Relaxed surfaces of MgB2C2 (Pnnm)

Miller indices refer to the conventional cell with roughly a = 4.6 Å, b = 7.2 Å, c = 2.8 Å. A slab's termination, or an adsorbate's site, needn't be the most stable one. Unless it was free, the lattice is the bulk crystal's, which may come from another functional.

A (001) slab (16 B, 16 C and 8 Mg atoms), relaxed in r2SCAN+rVV10:
40
Lattice="4.6075 0 0 0 7.1458 0 0 0 23.9937" pbc="T T F"
Mg 0 0 6.827
C 3.365 1.716 7.125
C 1.242 5.43 7.125
B 2.089 1.38 7.593
B 2.519 5.766 7.593
Mg 2.304 3.573 8.097
B 4.099 1.835 8.526
B 0.509 5.311 8.526
C 1.01 1.489 8.585
C 3.597 5.656 8.585
C 3.336 1.989 9.915
C 1.271 5.157 9.915
Mg 0 0 9.954
B 1.826 1.623 9.961
B 2.782 5.523 9.961
Mg 2.304 3.573 11.224
C 1.026 1.582 11.318
B 4.114 1.943 11.3
B 0.494 5.203 11.3
C 3.582 5.563 11.318
B 1.81 1.63 12.693
C 3.33 1.99 12.676
C 1.278 5.155 12.676
B 2.798 5.516 12.693
Mg 0 0 12.77
B 4.13 1.95 14.032
Mg 2.304 3.573 14.04
B 0.478 5.196 14.032
C 1.033 1.584 14.078
C 3.575 5.562 14.078
C 3.314 2.083 15.409
C 1.293 5.062 15.409
B 1.795 1.738 15.468
B 2.812 5.408 15.468
Mg 0 0 15.897
B 4.392 2.193 16.401
B 0.215 4.952 16.401
C 1.061 1.857 16.869
C 3.546 5.289 16.869
Mg 2.304 3.573 17.166

A (001) slab (24 B, 24 C and 12 Mg atoms), relaxed in r2SCAN+rVV10 with the first 20 atoms held:
60
Lattice="4.6075 0 0 0 7.1458 0 0 0 29.5215" pbc="T T F"
Mg 0 0 12.688
B 1.777 1.636 12.688
C 3.302 2.004 12.688
C 1.305 5.142 12.688
B 2.831 5.51 12.688
C 0.998 1.569 14.07
B 4.081 1.937 14.07
Mg 2.304 3.573 14.07
B 0.527 5.209 14.07
C 3.609 5.577 14.07
Mg 0 0 15.452
B 1.777 1.636 15.452
C 3.302 2.004 15.452
C 1.305 5.142 15.452
B 2.831 5.51 15.452
C 0.998 1.569 16.834
B 4.081 1.937 16.834
Mg 2.304 3.573 16.834
B 0.527 5.209 16.834
C 3.609 5.577 16.834
Mg 0 0 6.821
C 3.353 1.711 7.123
C 1.255 5.435 7.123
B 2.073 1.385 7.588
B 2.534 5.761 7.588
Mg 2.304 3.573 8.117
B 4.083 1.837 8.525
B 0.524 5.309 8.525
C 0.996 1.497 8.581
C 3.612 5.649 8.581
Mg 0 0 9.934
C 3.318 1.994 9.915
C 1.29 5.152 9.915
B 1.807 1.631 9.958
B 2.8 5.515 9.958
Mg 2.304 3.573 11.242
C 1.003 1.585 11.312
B 4.088 1.951 11.306
B 0.519 5.195 11.306
C 3.605 5.561 11.312
B 1.784 1.622 18.216
C 3.306 1.988 18.21
C 1.301 5.158 18.21
B 2.823 5.524 18.216
Mg 0 0 18.28
C 1.014 1.579 19.606
B 4.111 1.942 19.563
Mg 2.304 3.573 19.587
B 0.496 5.204 19.563
C 3.593 5.567 19.606
C 3.299 2.076 20.941
C 1.308 5.07 20.941
B 1.779 1.736 20.997
B 2.828 5.409 20.997
Mg 0 0 21.404
B 4.377 2.188 21.933
B 0.23 4.958 21.933
C 1.049 1.862 22.398
C 3.558 5.284 22.398
Mg 2.304 3.573 22.701
